Relaxed structures from a DFT study of an O vacancy holding one H in amorphous In-Ga-Zn oxide (In:Ga:Zn = 4:1:1)

They can include metastable forms and reference structures, such as a clean host or a free molecule. Learned potentials proposed many of the starting structures, and made any amorphous part.

A periodic cell (Ga12HIn48O101Zn12, charge +1), relaxed in HSE06:
174
Lattice="13.239 0 0 0 13.239 0 0 0 13.239" pbc="T T T"
O 5.732 7.66 0.194
O 10.627 10.911 0.23
O 3.94 9.893 0.376
O 11.187 5.021 0.561
O 1.64 1.971 0.752
In 0.613 3.936 0.838
In 5.527 3.95 0.87
O 11.62 8.319 0.897
O 3.833 13.196 0.895
Zn 8.62 1.824 1.047
In 3.716 7.904 1.047
O 6.652 10.978 1.009
O 8.709 13.117 1.003
O 8.464 8.311 1.085
O 0.371 6.149 1.251
Ga 11.801 6.573 1.274
In 12.975 0.892 1.395
In 7.237 6.617 1.351
In 0.078 9.435 1.513
In 4.664 11.43 1.459
O 6.874 2.554 1.724
H 8.333 8.998 1.751
O 8.778 5.163 1.859
O 4.321 2.703 2.131
O 3.22 6.104 2.121
Ga 7.665 12.067 2.114
O 12.508 2.831 2.172
In 10.761 11.515 2.18
In 2.785 1.024 2.335
O 1.802 8.597 2.267
In 10.719 4.147 2.455
O 6.064 5.299 2.53
O 1.118 13.01 2.467
O 11.419 0.144 2.568
O 9.371 2.555 2.812
Ga 5.767 1.58 2.953
O 11.195 6.123 2.99
O 4.546 8.347 3.045
O 12.463 10.617 2.959
O 8.95 11.068 2.963
O 1.221 4.464 3.12
O 6.505 13.056 3.108
Zn 3.061 3.787 3.185
In 1.319 6.602 3.153
In 7.714 4.021 3.3
O 4.178 11.081 3.41
O 4.338 0.61 3.824
In 4.455 6.288 3.843
In 10.755 1.466 4.036
In 2.859 9.358 3.995
O 2.199 2.139 4.132
In 0.17 3.06 4.245
O 13.004 7.75 4.186
In 0.259 12.4 4.216
Ga 11.266 7.163 4.45
O 6.646 2.415 4.499
O 11.234 3.595 4.541
In 8.487 9.718 4.493
Ga 5.207 12.161 4.525
In 5.846 9.081 4.575
O 4.03 4.397 4.735
O 10.476 8.838 4.737
O 12.69 1.174 4.843
O 2.522 7.027 4.887
O 1.337 10.479 4.883
O 8.269 5.056 5.044
In 12.591 9.657 5.018
O 5.717 7.075 5.231
O 6.539 11.089 5.23
O 9.559 0.35 5.264
Ga 3.2 0.889 5.28
O 12.059 11.623 5.533
O 1.702 13.097 5.641
Zn 5.405 3.419 5.68
O 4.031 9.586 5.72
In 7.868 1.295 5.851
In 10.008 4.566 6.09
O 10.786 6.545 6.142
O 4.201 12.615 6.096
Zn 2.777 3.648 6.186
O 0.84 3.193 6.382
O 9.068 10.591 6.386
Zn 2.615 11.262 6.352
O 4.044 2.099 6.462
In 7.096 6.17 6.489
In 10.415 12.184 6.646
Ga 2.176 6.584 6.669
In 0.504 1.078 6.807
O 7.95 8.052 6.763
O 8.816 2.851 6.886
O 0.439 5.948 6.951
In 9.923 8.678 6.96
O 12.145 8.96 7.065
Zn 7.176 11.173 7.138
O 6.884 0.065 7.16
O 6.09 4.355 7.197
Zn 4.474 8.469 7.236
O 3.031 5.099 7.373
O 11.404 3.902 7.538
Zn 12.26 7.063 7.475
Ga 13.211 4.304 7.637
O 11.975 0.744 7.707
In 4.906 0.639 7.753
O 2.71 7.867 7.858
O 5.641 6.993 8.035
O 1.584 11.263 7.997
In 10.43 2.162 8.108
O 5.762 9.825 8.103
O 9.61 0.193 8.258
O 8.563 5.476 8.314
O 1.883 1.103 8.354
O 11.082 11.047 8.446
In 13.106 10.286 8.518
In 7.487 3.674 8.661
In 4.619 5.258 8.657
In 7.086 8.322 8.785
O 6.213 1.834 9.051
O 9.222 8.466 9.079
O 7.8 11.354 9.076
O 4.191 12.669 9.219
In 7.798 0.274 9.295
O 11.606 6.79 9.282
O 0.397 4.001 9.393
Zn 1.834 2.634 9.536
In 11.435 12.939 9.457
O 8.915 2.425 9.642
In 1.993 12.618 9.584
In 4.98 10.83 9.707
In 9.661 6.351 9.848
O 0.543 8.708 9.781
In 2.533 7.959 9.938
In 9.517 10.39 9.891
O 3.456 3.585 10.025
O 6.099 4.57 10.096
O 13.143 11.895 10.141
O 3.316 9.78 10.312
O 3.71 6.28 10.402
O 11.424 1.644 10.464
Zn 5.195 2.728 10.516
Ga 12.309 7.951 10.559
O 6.455 8.081 10.798
O 10.444 4.509 10.883
O 1.381 1.408 11.022
O 10.366 12.046 11.005
Ga 9.985 2.689 11.12
In 12.587 4.724 11.059
O 11.265 9.367 11.13
O 7.659 0.151 11.375
Ga 3.118 4.778 11.402
Ga 12.91 1.547 11.646
In 5.849 6.231 11.577
O 5.643 11.208 11.6
O 2.526 12.213 11.563
O 12.74 6.661 11.763
Zn 5.783 13.13 11.755
O 4.746 1.471 11.89
O 9.45 6.908 11.89
O 8.467 10.064 11.907
In 12.215 11.33 12.024
In 2.487 10.234 12.187
O 1.535 4.838 12.279
O 12.655 3.163 12.449
O 2.471 8 12.402
In 2.841 0.82 12.456
In 6.457 9.498 12.501
In 8.869 12.083 12.457
O 4.517 4.826 12.588
O 12.527 0.138 12.775
O 9.279 2.844 12.779
Zn 1.148 6.746 12.78
In 9.99 8.805 12.8
In 9.298 4.995 12.876
O 7.151 5.234 12.951
O 0.535 10.352 12.991

A periodic cell (Ga12HIn48O101Zn12, charge +1), relaxed in r2SCAN:
174
Lattice="13.239 0 0 0 13.239 0 0 0 13.239" pbc="T T T"
O 5.476 7.462 0.116
O 10.531 10.817 0.322
In 5.52 3.672 0.543
O 11.193 4.923 0.478
O 4.142 0.046 0.743
O 1.741 1.967 0.672
O 8.059 8.337 0.713
In 0.668 3.874 0.774
O 3.358 9.963 0.795
O 6.801 12.091 0.807
O 11.546 8.203 0.899
O 0.476 6.007 1.031
In 3.494 7.823 1.011
In 4.855 11.309 0.973
Zn 8.799 1.777 1.063
Ga 11.905 6.457 1.105
In 7.175 6.551 1.235
O 6.785 1.984 1.333
In 13.037 0.822 1.361
O 9.125 13.094 1.359
In 13.171 9.431 1.53
O 8.868 5.214 1.805
O 4.388 2.736 2.104
O 3.191 5.949 2.085
In 2.907 1.018 2.22
O 12.543 2.729 2.155
In 10.602 11.557 2.249
O 1.503 8.313 2.262
In 10.831 4.138 2.448
O 6.093 5.141 2.392
Ga 7.709 12.311 2.389
O 1.252 12.983 2.399
O 11.623 0.044 2.743
O 9.351 2.602 2.81
Ga 5.817 1.648 2.94
Zn 3.119 3.928 3.009
O 11.841 5.922 2.955
O 4.171 8.341 3.029
O 12.344 10.634 2.983
O 1.218 4.382 3.078
O 5.363 11.029 3.068
O 8.776 10.995 3.126
In 0.879 6.443 3.196
In 7.797 4.172 3.291
H 9.628 7.271 3.413
O 4.468 0.491 3.637
O 6.968 0.102 3.75
In 4.526 6.264 3.662
In 10.81 1.485 4.049
O 2.337 2.127 4.061
In 2.419 8.943 4.115
In 0.204 12.404 4.104
In 0.256 2.982 4.24
Ga 10.958 7.258 4.235
O 12.757 7.863 4.245
O 6.661 2.635 4.349
In 5.468 9.286 4.355
Ga 5.532 12.214 4.513
O 11.249 3.566 4.558
O 6.065 7.278 4.644
O 4.029 4.472 4.672
O 1.253 10.477 4.801
O 12.752 1.152 4.888
O 2.297 6.944 4.877
In 8.519 9.999 4.941
O 8.334 5.141 5.027
O 10.398 9.134 5.018
Ga 3.299 0.834 5.141
In 12.477 9.733 5.104
O 9.652 0.368 5.32
O 6.602 10.776 5.372
O 1.787 13.048 5.522
In 7.831 1.249 5.622
Zn 5.41 3.493 5.597
O 3.799 9.633 5.643
O 12.138 11.719 5.66
O 4.322 12.555 5.932
Zn 2.8 3.594 6.087
In 10.029 4.629 6.127
O 10.756 6.624 6.064
In 7.117 6.357 6.243
Zn 2.564 11.265 6.231
O 4.137 2.062 6.342
O 0.89 3.101 6.379
O 8.001 8.269 6.526
Ga 2.132 6.546 6.697
In 0.532 0.911 6.798
O 8.76 2.815 6.819
O 9.001 10.795 6.819
In 10.49 12.281 6.784
O 6.84 0.037 6.958
O 6.128 4.492 7.045
O 0.418 5.871 6.963
In 10.017 8.71 7.126
O 12.22 8.986 7.151
O 3.042 5.061 7.289
Zn 12.256 7.044 7.331
Zn 4.333 8.773 7.319
Zn 7.113 11.311 7.401
O 11.385 3.849 7.546
Ga 13.209 4.203 7.599
In 4.938 0.599 7.7
O 11.938 0.662 7.712
O 5.599 7.127 7.685
O 2.674 7.889 7.837
O 1.573 11.305 7.924
In 10.361 2.105 8.065
O 8.611 5.531 8.163
O 5.686 9.922 8.242
O 1.969 1.002 8.292
O 9.539 0.173 8.457
In 7.51 3.705 8.493
In 4.674 5.349 8.488
In 7.025 8.336 8.649
In 13.13 10.308 8.58
O 11.066 11.033 8.58
O 6.237 1.84 9.015
O 9.09 8.545 9.07
O 11.494 6.955 9.15
O 0.42 3.902 9.342
O 4.286 12.677 9.254
Zn 1.868 2.562 9.418
O 7.472 11.542 9.421
In 7.774 0.431 9.637
In 2.098 12.529 9.588
In 11.424 12.937 9.574
O 8.888 2.474 9.673
In 9.634 6.32 9.811
O 3.495 3.499 9.891
O 6.113 4.593 9.932
O 0.539 8.739 9.861
In 2.557 8.041 9.954
In 9.427 10.466 9.96
In 5.168 10.965 10.06
O 3.712 6.269 10.238
O 13.176 11.888 10.2
O 3.279 9.937 10.268
Zn 5.256 2.773 10.45
O 11.489 1.655 10.45
Ga 12.243 7.972 10.525
O 6.523 7.83 10.643
O 10.496 4.491 10.819
O 1.468 1.395 10.973
In 12.644 4.65 11.031
Ga 10.053 2.685 11.11
O 10.262 12.107 11.128
Ga 3.077 4.735 11.198
O 11.182 9.353 11.171
In 5.751 6.097 11.517
Ga 12.995 1.487 11.625
O 2.68 12.269 11.599
O 7.618 0.302 11.738
O 12.649 6.637 11.702
O 9.388 6.845 11.829
O 8.46 10.081 11.847
O 1.472 4.809 12.026
O 5.447 10.636 12.109
In 12.098 11.266 12.06
O 4.923 1.993 12.197
In 2.425 10.27 12.208
O 2.455 8.001 12.269
In 3.019 0.935 12.367
O 12.682 3.081 12.448
In 6.697 9.014 12.408
O 4.372 4.819 12.496
Zn 1.14 6.716 12.585
In 8.74 12.04 12.693
O 12.539 0.091 12.752
O 9.334 2.803 12.771
In 9.287 4.957 12.836
O 7.095 5.042 12.873
In 9.886 8.735 12.872
Zn 6.169 0.65 13.02
O 0.445 10.313 12.991

A periodic cell (Ga12HIn48O101Zn12, charge +1), relaxed in HSE06:
174
Lattice="13.239 0 0 0 13.239 0 0 0 13.239" pbc="T T T"
O 5.486 7.455 0.114
O 10.531 10.822 0.329
In 5.521 3.655 0.529
O 11.203 4.918 0.459
O 1.755 1.959 0.673
O 8.06 8.329 0.692
O 4.104 0.022 0.751
In 0.679 3.858 0.751
O 3.403 9.939 0.777
O 6.793 12.096 0.831
O 11.565 8.188 0.878
Zn 8.793 1.779 1.046
O 0.469 5.981 1.043
In 3.506 7.811 1.026
In 4.857 11.313 0.992
Ga 11.9 6.444 1.117
In 7.198 6.541 1.195
O 6.778 1.988 1.325
In 13.063 0.804 1.361
O 9.12 13.091 1.362
In 13.174 9.405 1.545
O 8.885 5.215 1.784
O 12.582 2.719 2.129
O 4.398 2.752 2.101
O 3.278 5.936 2.078
In 2.921 1.038 2.225
In 10.609 11.552 2.248
O 1.504 8.29 2.278
In 10.859 4.105 2.4
O 6.146 5.155 2.388
Ga 7.72 12.308 2.402
O 1.266 13.007 2.428
O 11.625 0.042 2.715
O 9.369 2.612 2.785
Ga 5.823 1.662 2.942
O 11.807 5.901 2.946
Zn 3.135 3.984 2.996
O 12.35 10.639 2.963
O 1.222 4.406 3.103
O 4.154 8.318 3.068
O 5.34 11.028 3.081
In 0.822 6.445 3.226
O 8.797 11.007 3.153
In 7.828 4.19 3.28
H 9.619 7.353 3.356
O 4.477 0.51 3.636
In 4.627 6.256 3.631
O 6.97 0.102 3.748
In 10.83 1.466 4.01
O 2.354 2.134 4.064
In 2.401 8.908 4.147
In 0.223 12.392 4.111
In 0.289 2.961 4.216
Ga 10.921 7.249 4.225
O 12.699 7.899 4.158
O 6.682 2.649 4.337
In 5.44 9.292 4.366
O 11.284 3.515 4.497
Ga 5.544 12.218 4.515
O 4.059 4.506 4.663
O 6.108 7.306 4.657
O 1.239 10.461 4.8
O 12.767 1.146 4.866
O 2.167 6.957 4.925
In 8.514 9.963 4.947
O 8.348 5.128 5.028
Ga 3.304 0.833 5.142
O 10.384 9.116 5.099
In 12.454 9.73 5.082
O 9.665 0.443 5.329
O 6.606 10.75 5.355
O 1.784 13.057 5.538
In 7.833 1.278 5.613
Zn 5.423 3.511 5.598
O 12.103 11.716 5.613
O 3.784 9.617 5.659
O 10.822 6.477 5.949
O 4.319 12.554 5.916
In 10.09 4.539 6.003
Zn 2.812 3.61 6.078
Zn 2.546 11.263 6.234
O 4.142 2.059 6.344
In 7.187 6.389 6.259
O 0.884 3.12 6.367
O 8.069 8.294 6.578
Ga 2.096 6.553 6.743
In 0.514 0.939 6.783
O 8.758 2.836 6.823
O 8.993 10.883 6.77
In 10.499 12.336 6.756
O 6.821 0.046 6.888
O 6.148 4.519 7.038
O 0.4 5.899 7.096
O 12.232 8.992 7.134
In 10.04 8.97 7.247
O 3.056 5.075 7.282
Zn 12.147 7.029 7.281
Zn 4.347 8.776 7.34
Zn 7.112 11.335 7.406
O 11.378 3.814 7.506
Ga 13.195 4.199 7.606
In 4.959 0.591 7.686
O 11.919 0.647 7.695
O 5.626 7.146 7.674
O 2.702 7.873 7.876
O 1.572 11.273 7.946
In 10.342 2.106 8.064
O 1.891 0.988 8.309
O 8.489 5.621 8.279
O 5.709 9.921 8.281
O 9.539 0.184 8.469
In 7.503 3.741 8.501
In 4.688 5.395 8.464
In 13.129 10.291 8.583
O 11.029 10.989 8.551
In 7.037 8.321 8.668
O 6.246 1.82 9.012
O 11.413 7.048 9.123
O 9.059 8.651 9.113
O 4.267 12.661 9.212
O 0.373 3.857 9.347
O 7.476 11.596 9.421
Zn 1.832 2.537 9.45
In 2.079 12.528 9.577
In 11.407 12.918 9.558
In 7.785 0.458 9.669
O 8.884 2.495 9.665
In 9.624 6.336 9.839
O 3.455 3.459 9.924
O 6.063 4.58 9.918
O 0.534 8.738 9.863
In 2.544 8.026 9.976
In 9.373 10.523 10.007
In 5.133 10.967 10.065
O 3.7 6.255 10.237
O 13.136 11.87 10.187
O 3.292 9.894 10.312
Zn 5.225 2.754 10.431
O 11.474 1.623 10.459
Ga 12.232 7.976 10.514
O 6.539 7.801 10.658
O 10.511 4.491 10.805
O 1.451 1.354 10.998
In 12.65 4.625 11.036
Ga 10.059 2.693 11.097
O 10.272 12.105 11.136
Ga 3.084 4.721 11.2
O 11.195 9.35 11.21
In 5.754 6.078 11.513
Ga 12.977 1.46 11.63
O 12.677 6.612 11.635
O 2.679 12.243 11.572
O 7.655 0.308 11.76
O 9.408 6.836 11.849
O 8.453 10.099 11.884
O 1.484 4.789 12.041
O 5.48 10.65 12.096
In 12.103 11.247 12.067
O 4.911 1.952 12.188
In 2.422 10.255 12.225
O 2.442 7.986 12.298
In 3.011 0.901 12.368
O 12.691 3.065 12.438
In 6.689 9.008 12.4
O 4.394 4.795 12.482
Zn 1.127 6.693 12.592
In 8.751 12.043 12.716
O 12.546 0.071 12.769
O 9.343 2.811 12.756
In 9.298 4.949 12.833
O 7.101 5.028 12.862
In 9.889 8.738 12.878
Zn 6.177 0.642 13.018
O 0.452 10.319 13.021
